Relaxed structures from a DFT study of interstitial H near the interface of SiO2 on Si(111)

They can include metastable forms and reference structures, such as a clean host or a free molecule. Learned potentials proposed many of the starting structures, and made any amorphous part.

A periodic cell (H7O85Si182, charge -1), relaxed in r2SCAN:
274
Lattice="11.5491 0 0 0 13.3358 0 -0.2515 0.7446 30.4363" pbc="T T T"
Si 9.549 3.6 0.338
Si 7.537 0.138 0.651
Si 11.449 0.251 0.692
Si 1.953 3.419 0.707
Si 0.023 6.88 0.713
Si 3.756 6.92 0.727
Si 1.849 10.259 0.728
Si 5.59 10.309 0.703
Si 9.582 10.251 0.665
Si 3.777 0.368 0.786
Si 5.67 3.573 0.785
Si 7.615 6.833 0.82
Si 7.666 2.437 1.281
Si 7.585 9.147 1.334
Si 11.431 2.499 1.363
Si 9.604 5.747 1.407
Si 9.52 12.465 1.449
Si 1.894 5.692 1.452
Si 3.741 9.128 1.533
Si 11.484 9.116 1.477
Si 1.848 12.499 1.455
Si 5.659 5.791 1.557
Si 5.635 12.482 1.56
Si 3.817 2.487 1.737
Si 7.645 2.455 3.7
Si 7.612 9.143 3.737
Si 11.463 2.48 3.754
Si 1.87 5.756 3.821
Si 9.58 5.778 3.775
Si 11.47 9.126 3.827
Si 1.847 12.479 3.821
Si 9.536 12.469 3.806
Si 5.682 5.802 3.889
Si 3.766 9.134 3.873
Si 5.67 12.474 3.895
Si 3.788 2.471 4.026
Si 1.811 1.356 4.636
Si 5.75 1.362 4.65
Si 9.546 1.364 4.571
Si 7.641 4.671 4.559
Si 11.479 4.675 4.61
Si 1.84 7.994 4.602
Si 5.709 8.039 4.62
Si 9.528 8.013 4.566
Si 7.617 11.346 4.598
Si 11.463 11.36 4.596
Si 3.773 4.704 4.709
Si 3.746 11.359 4.659
Si 9.549 1.362 6.941
Si 7.64 4.691 6.929
Si 9.541 8.023 6.945
Si 1.827 1.353 6.996
Si 5.73 1.358 6.997
Si 3.778 4.703 7.037
Si 11.481 4.69 6.965
Si 1.848 8.013 6.958
Si 5.712 8.039 6.978
Si 7.629 11.349 6.96
Si 3.761 11.363 7.009
Si 11.465 11.361 6.957
Si 9.549 3.582 7.737
Si 11.47 6.916 7.747
Si 7.642 0.234 7.758
Si 11.448 0.239 7.772
Si 3.776 0.26 7.774
Si 1.842 3.58 7.777
Si 5.725 3.588 7.755
Si 3.779 6.932 7.771
Si 7.624 6.91 7.758
Si 1.826 10.235 7.753
Si 9.549 10.243 7.759
Si 5.701 10.258 7.772
Si 3.779 0.263 10.144
Si 1.85 3.587 10.126
Si 5.734 3.592 10.102
Si 9.554 3.594 10.09
Si -0.062 6.925 10.111
Si 3.783 6.926 10.119
Si 7.627 6.924 10.129
Si 1.828 10.236 10.107
Si 5.708 10.262 10.129
Si 9.556 10.256 10.128
Si 7.635 13.574 10.112
Si 11.45 13.577 10.134
Si -0.089 2.477 10.887
Si 3.8 2.512 10.89
Si 7.648 2.46 10.885
Si 1.863 5.81 10.912
Si 5.694 5.802 10.915
Si 9.564 5.818 10.884
Si -0.089 9.132 10.948
Si 3.767 9.151 10.881
Si 7.634 9.155 10.921
Si 1.837 12.457 10.88
Si 5.71 12.481 10.93
Si 9.527 12.47 10.959
Si -0.08 2.485 13.233
Si 3.818 2.543 13.24
Si 7.666 2.461 13.236
Si 9.586 5.829 13.233
Si 3.766 9.153 13.222
Si 1.831 12.445 13.227
Si 1.881 5.813 13.277
Si 5.691 5.796 13.278
Si -0.096 9.13 13.327
Si 7.642 9.166 13.286
Si 5.712 12.487 13.299
Si 9.505 12.486 13.337
Si 1.887 1.371 13.854
Si 7.668 4.694 13.944
Si 5.718 1.404 14.026
Si -0.052 4.702 14.034
Si 5.697 8.045 13.962
Si 3.77 11.361 14.023
Si 9.574 1.387 14.125
Si 1.87 8.032 14.059
Si 9.514 8.01 14.136
Si 11.43 11.372 14.072
Si 3.771 4.729 14.197
Si 7.592 11.356 14.201
Si 1.929 1.353 16.14
Si 7.7 4.666 16.259
Si 5.696 8.053 16.281
Si 5.716 1.422 16.371
Si -0.016 4.723 16.385
Si 1.888 8.042 16.414
Si 3.743 11.354 16.369
Si 11.375 11.371 16.432
Si 9.607 1.419 16.522
Si 9.483 7.95 16.531
Si 7.554 11.344 16.631
Si 3.776 4.744 16.652
Si 3.8 13.592 17.041
Si 1.771 10.284 17.089
Si 0.066 13.631 17.083
Si 1.814 3.459 17.17
Si 5.806 3.651 17.171
Si 7.455 6.8 17.167
Si -0.033 6.94 17.186
Si 7.608 13.661 17.19
Si 9.621 3.692 17.261
Si 3.858 7.068 17.336
Si 5.557 10.171 17.288
Si 9.496 10.164 17.323
H 3.754 13.618 18.522
O 0.528 0.465 18.667
O 1.515 3.003 18.745
O 6.923 6.481 18.721
O 1.661 10.324 18.72
O 7.419 0.571 18.812
O 6.16 3.883 18.776
O 9.741 3.93 18.899
O 4.138 7.474 18.938
O 5.232 9.883 18.902
O 9.566 9.925 18.969
Si 0.161 6.857 19.522
Si 1.182 1.644 19.573
Si 6.569 5.186 19.665
H 1.202 5.879 19.912
Si 4.53 8.766 19.882
O 10.242 6.311 20.046
O 8.002 11.69 20.023
O 0.588 8.327 20.124
Si 9.53 4.849 20.236
Si 1.605 9.602 20.156
Si 8.025 13.295 20.166
O 2.526 1.099 20.281
O 9.521 0.503 20.382
Si 8.908 10.399 20.373
O 7.934 4.918 20.484
O 3.127 9.225 20.544
O 0.114 1.94 20.739
O 5.306 5.402 20.661
O 7.98 9.28 21.068
O 5.521 8.561 21.165
O 1.104 10.721 21.196
O 10.045 10.774 21.433
O 7.17 13.734 21.425
Si 10.617 0.95 21.479
O 4.766 1.399 21.537
O 10.168 4.207 21.549
Si 3.169 1.472 21.71
Si -0.123 11.34 22.027
O -0.172 12.953 21.98
O 2.723 2.971 22.142
Si 6.709 9.225 22.079
Si 5.186 5.554 22.274
Si 6.027 0.903 22.407
O 6.622 6.175 22.65
O 1.359 6.827 22.617
O 6.347 10.713 22.618
O 9.993 1.846 22.68
O 3.917 6.473 22.728
Si 10.434 3.408 22.923
O 2.654 13.78 22.858
H 0.572 7.199 23.021
O 5.127 4.147 23.062
O 6.639 2.069 23.319
O 0.438 3.432 23.27
O 5.558 13.046 23.363
Si 2.003 3.396 23.541
O 7.074 8.468 23.477
O 0.025 10.842 23.539
Si 2.552 6.355 23.616
Si 6.059 11.63 23.922
Si 7.013 6.936 24.012
Si 6.029 3.32 24.123
O 2.472 4.818 24.077
O 9.73 4.14 24.152
Si 2.277 0.711 24.424
O 8.414 6.4 24.62
O 2.372 2.302 24.67
O 0.757 13.605 24.68
O 7.243 4.134 24.755
O 4.846 11.061 24.818
O 2.322 10.874 24.931
O 7.344 11.842 24.894
H 9.874 13.078 24.883
O 5.771 6.634 25.036
O 2.4 7.158 25.02
Si 0.739 10.578 24.954
Si 8.653 4.839 25.122
O 5.068 2.856 25.334
O 0.598 9.014 25.274
O 3.315 13.248 25.367
Si 3.557 11.662 25.591
Si 11.119 13.053 25.645
O 0.032 11.534 26.038
Si 1.485 7.945 26.098
H 9.152 2.609 26.431
Si 7.579 12.048 26.493
Si 5.734 6.28 26.626
O 9.019 4.832 26.686
Si 5.137 3.243 26.907
O 8.96 11.3 26.89
O 7.652 13.598 26.924
O 5.806 4.718 27.011
O 0.357 7.141 26.957
O 10.986 13.911 26.981
O 7.029 7.076 27.128
O 2.488 8.617 27.182
O 3.764 11.444 27.182
O 4.364 6.801 27.277
O 6.375 11.354 27.298
O 3.678 3.275 27.576
O 5.988 2.131 27.68
Si 9.352 3.488 27.682
O 10.649 9.386 27.788
O 1.61 1.729 27.901
O 10.957 3.095 27.897
Si 3.788 8.109 28.007
O 4.937 9.239 27.972
Si 5.034 10.852 28.003
Si 7.307 1.314 28.118
Si 0.003 1.621 28.062
O 9.47 7.098 28.116
Si 10.916 7.793 28.073
Si 9.323 10.276 28.084
O 8.066 9.261 28.248
Si 7.965 7.643 28.28
O 8.434 2.356 28.549
Si 2.725 2.594 28.676
O 9.309 4.5 29.169
O 11.206 0.947 29.496
O 0.049 7.629 29.523
O 3.406 7.741 29.522
O 9.482 11.107 29.459
O 5.029 11.315 29.54
O 7.019 13.831 29.498
O 3.544 1.541 29.62
O 2.034 3.782 29.561
O 7.234 7.239 29.65
H 5.203 4.367 29.748
H 1.625 10.965 29.672

A periodic cell (H7O85Si182, charge -1), relaxed in r2SCAN:
274
Lattice="11.5491 0 0 0 13.3358 0 -0.2515 0.7446 30.4363" pbc="T T T"
Si 9.471 3.595 0.531
Si 5.679 10.38 0.568
Si 11.437 0.274 0.669
Si 0.015 6.923 0.732
Si 3.745 6.957 0.713
Si 1.848 10.291 0.696
Si 9.601 10.284 0.679
Si 7.617 0.265 0.757
Si 3.755 0.419 0.759
Si 1.908 3.483 0.753
Si 5.646 3.622 0.846
Si 7.598 6.853 0.821
Si 7.603 9.174 1.321
Si 11.414 2.508 1.407
Si 9.593 5.797 1.438
Si 3.795 9.201 1.422
Si 1.843 12.529 1.432
Si 7.607 2.505 1.486
Si 1.883 5.749 1.485
Si 11.496 9.155 1.498
Si 5.655 12.541 1.477
Si 9.544 12.487 1.51
Si 5.639 5.841 1.584
Si 3.782 2.52 1.748
Si 7.619 9.165 3.726
Si 7.627 2.497 3.846
Si 11.449 2.496 3.794
Si 1.866 5.787 3.845
Si 9.577 5.803 3.806
Si 11.482 9.15 3.842
Si 3.789 9.173 3.793
Si 1.844 12.503 3.806
Si 5.678 12.502 3.836
Si 5.676 5.837 3.913
Si 9.553 12.487 3.853
Si 3.775 2.495 4.038
Si 1.806 1.37 4.648
Si 9.545 1.378 4.627
Si 7.633 4.724 4.617
Si 11.478 4.699 4.629
Si 1.868 8.033 4.588
Si 9.533 8.042 4.574
Si 5.708 8.078 4.613
Si 3.757 11.384 4.622
Si 7.611 11.368 4.589
Si 11.479 11.377 4.621
Si 5.721 1.365 4.678
Si 3.769 4.728 4.723
Si 1.863 8.031 6.949
Si 1.822 1.359 7.008
Si 5.716 1.358 7.018
Si 9.549 1.372 6.984
Si 3.775 4.713 7.049
Si 7.636 4.718 6.971
Si 11.479 4.702 6.981
Si 9.542 8.037 6.951
Si 5.707 8.059 6.974
Si 3.765 11.373 6.986
Si 7.623 11.361 6.955
Si 11.474 11.37 6.976
Si 11.478 6.933 7.743
Si 7.635 0.238 7.773
Si 11.45 0.244 7.795
Si 3.767 0.258 7.783
Si 1.84 3.587 7.785
Si 5.72 3.594 7.765
Si 9.548 3.598 7.76
Si 3.782 6.943 7.776
Si 7.62 6.937 7.773
Si 1.838 10.244 7.757
Si 5.698 10.272 7.774
Si 9.546 10.256 7.759
Si 3.773 0.253 10.149
Si 1.847 3.583 10.132
Si 5.731 3.587 10.109
Si 9.551 3.596 10.109
Si -0.062 6.926 10.109
Si 3.783 6.924 10.123
Si 7.622 6.93 10.139
Si 1.831 10.23 10.112
Si 5.704 10.261 10.132
Si 9.552 10.255 10.13
Si 7.631 13.57 10.125
Si 11.449 13.572 10.151
Si 3.797 2.503 10.888
Si 7.645 2.457 10.895
Si 11.457 2.473 10.896
Si 1.86 5.806 10.912
Si 5.694 5.796 10.918
Si 9.561 5.824 10.891
Si 3.768 9.144 10.89
Si 11.456 9.129 10.948
Si 7.631 9.155 10.929
Si 1.836 12.447 10.889
Si 5.704 12.475 10.936
Si 9.523 12.465 10.968
Si 7.664 2.448 13.245
Si -0.084 2.469 13.238
Si 3.816 2.523 13.234
Si 9.578 5.822 13.242
Si 3.764 9.133 13.229
Si 1.831 12.427 13.231
Si 1.874 5.797 13.274
Si 5.69 5.777 13.279
Si -0.107 9.113 13.329
Si 7.639 9.15 13.293
Si 5.706 12.47 13.301
Si 9.501 12.468 13.344
Si 1.886 1.353 13.847
Si 5.714 1.386 14.025
Si -0.061 4.687 14.029
Si 7.665 4.68 13.959
Si 5.697 8.022 13.966
Si 3.768 11.34 14.028
Si 9.57 1.368 14.13
Si 1.86 8.014 14.054
Si 11.431 11.353 14.071
Si 3.767 4.706 14.185
Si 9.505 7.996 14.163
Si 7.584 11.337 14.201
Si 1.928 1.322 16.129
Si 7.694 4.633 16.278
Si 5.688 8.005 16.284
Si 5.712 1.385 16.366
Si -0.03 4.692 16.375
Si 1.869 8.006 16.405
Si 3.74 11.318 16.372
Si 11.38 11.339 16.426
Si 9.603 1.38 16.525
Si 3.769 4.7 16.631
Si 9.461 7.925 16.571
Si 7.538 11.305 16.624
Si 3.796 13.557 17.036
Si 1.803 3.432 17.148
Si 1.771 10.244 17.094
Si 0.07 13.596 17.073
Si 5.797 3.607 17.173
Si 7.429 6.752 17.213
Si -0.047 6.9 17.189
Si 7.601 13.617 17.182
Si 9.618 3.648 17.266
Si 3.834 7.011 17.302
Si 5.544 10.118 17.29
Si 9.494 10.16 17.32
H 3.752 13.589 18.515
O 0.561 13.767 18.646
O 1.494 2.992 18.723
O 1.689 10.27 18.725
O 7.404 0.51 18.801
O 6.135 3.819 18.782
O 6.874 6.411 18.757
O 9.749 3.874 18.905
O 4.099 7.382 18.909
O 5.211 9.797 18.893
O 9.588 10.024 18.967
Si 1.194 1.624 19.548
Si 0.148 6.804 19.523
Si 6.543 5.102 19.7
H 1.18 5.824 19.933
Si 4.52 8.658 19.859
O 10.223 6.263 20.037
O 0.577 8.279 20.101
O 7.937 11.676 20.138
O 2.557 1.112 20.238
Si 9.529 4.794 20.24
Si 1.614 9.537 20.157
Si 8.023 13.287 20.174
O 9.563 13.74 20.293
Si 8.896 10.396 20.386
O 7.932 4.841 20.486
O 3.133 9.136 20.545
O 0.116 1.894 20.709
O 5.291 5.249 20.73
O 7.991 9.194 20.958
O 5.552 8.359 21.084
O 1.097 10.646 21.193
O 7.247 0.574 21.408
Si 10.625 0.873 21.416
O 4.798 1.464 21.499
O 10.03 10.724 21.468
O 10.189 4.176 21.56
Si 3.199 1.512 21.662
O -0.143 12.901 21.943
Si 6.726 9.082 21.974
Si -0.119 11.287 22.029
O 2.706 3.011 22.066
Si 5.168 5.423 22.346
Si 6.011 0.856 22.38
O 6.259 10.527 22.485
O 9.933 1.76 22.585
O 1.433 7.045 22.625
O 6.633 5.99 22.694
O 3.94 6.401 22.786
O 2.695 13.82 22.811
Si 10.424 3.288 22.886
H 0.725 7.549 23.035
O 5.517 12.864 23.097
O 5.05 4.051 23.204
O 0.415 3.216 23.278
O 7.18 8.33 23.349
O 6.501 1.907 23.489
Si 1.987 3.38 23.483
O 0.061 10.823 23.543
Si 2.537 6.397 23.625
Si 6.024 11.487 23.777
O 2.272 4.858 23.988
Si 7.057 6.852 23.98
O 9.71 3.966 24.149
Si 5.959 3.205 24.251
Si 2.407 0.737 24.399
O 2.509 2.341 24.609
O 8.445 6.282 24.614
H 10.075 13.149 24.615
O 4.772 10.967 24.653
O 7.298 11.686 24.704
O 0.915 13.632 24.742
O 7.223 4.024 24.787
O 5.824 6.662 25.03
Si 0.741 10.603 24.983
O 2.305 10.937 25.012
Si 8.638 4.72 25.068
O 2.409 7.141 25.068
O 0.618 9.03 25.289
O 3.478 13.266 25.289
O 5.088 2.815 25.548
Si 3.633 11.667 25.548
Si 11.167 13.095 25.562
H 8.513 13.285 25.772
O -0.007 11.573 26.026
Si 1.499 7.967 26.126
Si 7.639 12.204 26.296
O 9.044 4.628 26.628
Si 5.758 6.374 26.626
O 8.954 11.356 26.948
O 10.949 13.991 26.882
O 5.807 4.821 27.049
O 0.365 7.165 26.987
O 6.518 11.056 26.978
Si 5.084 3.37 27.067
O 7.067 7.153 27.127
O 3.915 11.472 27.128
O 4.383 6.908 27.238
O 2.485 8.666 27.207
O 6.801 13.433 27.178
O 8.39 2.288 27.589
O 3.58 3.463 27.633
O 10.62 9.399 27.793
O 1.529 1.855 27.872
O 10.828 3.115 27.864
Si 9.287 3.598 27.859
Si 5.24 10.868 27.875
Si -0.063 1.644 28.014
Si 3.786 8.166 28.036
Si 7.126 1.375 28.052
O 5.865 2.391 28.066
O 9.476 7.059 28.122
Si 10.905 7.824 28.082
O 4.919 9.288 28.135
Si 9.307 10.337 28.103
Si 7.984 7.668 28.32
O 8.11 9.268 28.418
Si 2.63 2.706 28.686
O 9.011 4.28 29.32
O 5.354 11.459 29.399
O 11.124 1.008 29.462
O 0.023 7.653 29.544
O 3.37 7.667 29.513
O 9.545 11.151 29.492
O 7.432 0.921 29.574
O 3.435 1.625 29.607
O 1.91 3.858 29.593
H 1.566 11.013 29.64
O 7.248 7.178 29.665
H 5.266 4.388 29.802

A periodic cell (H7O85Si182, net moment 1 μB), relaxed in r2SCAN:
274
Lattice="11.5491 0 0 0 13.3358 0 -0.2515 0.7446 30.4363" pbc="T T T"
Si 9.546 3.645 0.47
Si 7.646 0.234 0.597
Si 11.451 0.313 0.634
Si 9.597 10.288 0.647
Si 3.795 0.412 0.719
Si 1.982 3.474 0.676
Si 0.029 6.908 0.696
Si 3.741 6.965 0.715
Si 1.863 10.291 0.688
Si 5.616 10.342 0.652
Si 5.685 3.623 0.78
Si 7.618 6.87 0.837
Si 7.605 9.187 1.332
Si 7.666 2.491 1.354
Si 11.474 2.54 1.377
Si 1.863 12.544 1.386
Si 5.699 12.546 1.442
Si 1.901 5.732 1.464
Si 9.617 5.812 1.451
Si 3.763 9.179 1.51
Si 11.503 9.15 1.455
Si 9.566 12.5 1.453
Si 5.655 5.839 1.556
Si 3.836 2.517 1.712
Si 7.656 2.485 3.748
Si 7.624 9.169 3.732
Si 11.48 2.509 3.766
Si 1.875 5.78 3.827
Si 9.591 5.806 3.808
Si 11.484 9.148 3.808
Si 1.856 12.51 3.767
Si 5.703 12.509 3.806
Si 9.559 12.493 3.806
Si 5.683 5.831 3.887
Si 3.78 9.164 3.85
Si 3.798 2.495 4.003
Si 1.83 1.373 4.627
Si 5.755 1.374 4.641
Si 9.567 1.385 4.583
Si 7.645 4.707 4.577
Si 11.494 4.701 4.629
Si 1.857 8.022 4.596
Si 9.543 8.046 4.572
Si 5.719 8.068 4.618
Si 3.773 11.4 4.605
Si 7.629 11.376 4.581
Si 11.491 11.381 4.583
Si 3.783 4.725 4.71
Si 7.645 4.707 6.94
Si 9.551 8.038 6.948
Si 7.634 11.363 6.948
Si 11.482 11.371 6.945
Si 1.837 1.36 6.99
Si 5.734 1.361 6.989
Si 9.56 1.371 6.95
Si 3.785 4.71 7.038
Si 11.49 4.7 6.979
Si 1.859 8.024 6.952
Si 5.717 8.052 6.977
Si 3.777 11.38 6.97
Si 9.557 3.593 7.746
Si 1.847 10.248 7.739
Si 7.65 0.241 7.763
Si 11.463 0.245 7.773
Si 3.786 0.264 7.772
Si 1.853 3.586 7.782
Si 5.734 3.592 7.754
Si 3.788 6.94 7.775
Si 7.634 6.926 7.763
Si 11.482 6.929 7.752
Si 5.708 10.273 7.768
Si 9.561 10.259 7.752
Si 3.782 0.253 10.142
Si 1.855 3.582 10.13
Si 5.741 3.584 10.1
Si 9.556 3.59 10.097
Si -0.058 6.922 10.116
Si 3.786 6.919 10.126
Si 7.632 6.922 10.132
Si 1.836 10.23 10.097
Si 5.707 10.258 10.13
Si 9.561 10.255 10.123
Si 7.636 13.567 10.119
Si 11.456 13.57 10.134
Si -0.084 2.471 10.889
Si 3.81 2.503 10.887
Si 7.656 2.453 10.897
Si 1.865 5.803 10.925
Si 5.704 5.793 10.916
Si 9.57 5.814 10.896
Si -0.081 9.129 10.95
Si 3.769 9.144 10.893
Si 7.641 9.153 10.922
Si 1.843 12.446 10.883
Si 5.71 12.473 10.944
Si 9.534 12.465 10.965
Si 7.671 2.44 13.248
Si -0.081 2.465 13.232
Si 3.825 2.524 13.232
Si 9.585 5.809 13.246
Si 3.755 9.129 13.238
Si 1.828 12.421 13.229
Si 1.871 5.79 13.292
Si 5.699 5.773 13.278
Si -0.098 9.11 13.332
Si 7.646 9.148 13.287
Si 5.702 12.465 13.316
Si 9.503 12.466 13.342
Si 1.895 1.351 13.837
Si 5.723 1.387 14.042
Si 7.675 4.671 13.972
Si 5.702 8.025 13.958
Si 9.586 1.364 14.142
Si -0.059 4.673 14.059
Si 1.861 8.006 14.092
Si 3.759 11.336 14.05
Si 11.43 11.35 14.089
Si 3.779 4.709 14.191
Si 9.518 7.99 14.157
Si 7.593 11.335 14.21
Si 1.936 1.323 16.114
Si 7.71 4.623 16.29
Si 5.691 8.015 16.271
Si 5.715 1.395 16.385
Si -0.041 4.668 16.413
Si 3.709 11.314 16.4
Si 11.36 11.335 16.449
Si 9.618 1.372 16.538
Si 1.844 7.982 16.455
Si 3.78 4.71 16.629
Si 9.479 7.911 16.557
Si 7.544 11.308 16.633
Si 3.799 13.563 17.048
Si 1.737 10.226 17.146
Si 0.105 13.592 17.095
Si 1.832 3.428 17.154
Si 5.812 3.63 17.202
Si 7.452 6.768 17.189
Si 7.617 13.626 17.194
Si 9.616 3.625 17.341
Si -0.067 6.86 17.264
Si 3.856 7.027 17.321
Si 5.549 10.135 17.283
Si 9.485 10.128 17.355
H 3.736 13.617 18.526
O 0.658 13.753 18.639
O 1.59 2.969 18.721
O 6.927 6.47 18.736
O 7.423 0.544 18.802
O 6.139 3.89 18.8
O 1.545 10.237 18.767
O 4.169 7.411 18.911
O 5.218 9.839 18.885
O 9.691 3.799 18.971
O 9.532 9.892 18.992
Si 1.255 1.618 19.571
Si 0.204 6.659 19.609
Si 6.574 5.185 19.704
H 1.354 5.754 19.831
Si 4.525 8.711 19.861
O 7.978 11.672 20.031
O 0.592 8.159 20.147
Si 1.564 9.459 20.187
Si 8.054 13.282 20.162
O 2.599 1.12 20.309
O 10.394 6.01 20.251
O 9.574 13.761 20.303
Si 9.52 4.616 20.406
Si 8.884 10.388 20.402
O 7.925 4.913 20.519
O 3.108 9.126 20.497
O 0.136 1.923 20.662
O 5.308 5.426 20.689
O 7.948 9.279 21.106
O 5.497 8.546 21.153
O 1.093 10.499 21.302
Si 10.69 0.878 21.41
O 10.034 10.755 21.445
O 7.18 13.762 21.392
O 4.793 1.505 21.605
O 9.92 3.798 21.689
Si 3.189 1.513 21.762
O -0.005 12.868 21.754
Si -0.109 11.29 22.015
Si 6.641 9.275 22.069
O 2.639 2.97 22.211
Si 5.144 5.592 22.299
Si 6.088 0.978 22.408
O 6.258 10.792 22.51
O 1.185 6.536 22.588
O 10.087 1.568 22.691
O 6.54 6.299 22.703
O 3.801 6.423 22.714
H 0.314 6.272 22.912
O 2.717 13.77 22.883
O 5.167 4.19 23.098
O 6.763 2.149 23.269
Si 10.24 3.213 23.26
O 0.328 3.276 23.44
O 5.63 13.142 23.405
O 6.913 8.604 23.531
Si 1.892 3.342 23.626
Si 2.43 6.25 23.593
O -0.038 10.936 23.577
O 9.949 4.837 23.918
Si 6.035 11.661 23.86
Si 6.168 3.394 24.089
Si 6.892 7.074 24.068
O 2.403 4.757 24.177
Si 2.293 0.696 24.434
H 9.541 2.687 24.483
O 7.401 4.249 24.645
O 0.762 13.596 24.64
O 2.406 2.27 24.734
O 8.287 6.646 24.759
O 4.817 11.091 24.751
O 7.345 11.744 24.827
O 2.291 7.175 24.93
O 2.288 10.863 24.923
H 9.848 13.086 24.859
Si 8.773 5.081 24.959
Si 0.693 10.624 24.971
O 5.656 6.707 25.084
O 5.253 2.864 25.323
O 0.517 9.07 25.317
O 3.295 13.228 25.413
Si 3.535 11.641 25.565
Si 11.104 13.098 25.596
Si 1.421 7.952 26.04
O 0.026 11.602 26.075
Si 7.543 11.986 26.414
O 9.149 4.784 26.535
Si 5.686 6.292 26.652
O 7.525 13.553 26.807
O 10.945 0.697 26.9
Si 5.167 3.263 26.881
O 0.311 7.138 26.931
O 8.94 11.308 26.882
O 5.854 4.729 27.011
O 2.455 8.578 27.133
O 6.96 7.107 27.181
O 6.367 11.255 27.227
O 3.755 11.379 27.154
O 4.308 6.731 27.353
O 3.678 3.313 27.5
O 8.494 2.49 27.667
O 5.939 2.146 27.753
O 10.948 3.224 27.766
Si 9.43 3.794 27.772
O 10.626 9.391 27.81
Si 7.354 1.395 27.896
O 1.569 1.817 27.888
Si -0.035 1.723 27.983
Si 10.885 7.795 28.045
Si 3.722 8.077 27.999
O 4.897 9.185 27.995
Si 5.028 10.794 27.959
O 9.434 7.085 28.078
Si 9.31 10.3 28.082
Si 7.94 7.667 28.288
O 8.06 9.28 28.294
Si 2.725 2.666 28.618
O 9.203 4.464 29.258
O 7.438 0.788 29.4
O 11.083 1.133 29.437
O 9.484 11.155 29.446
O 2.053 3.86 29.524
O 0.002 7.593 29.506
O 3.306 7.761 29.523
O 5.083 11.318 29.484
O 3.533 1.606 29.564
H 1.637 10.975 29.633
H 5.266 4.39 29.737
O 7.271 7.232 29.681
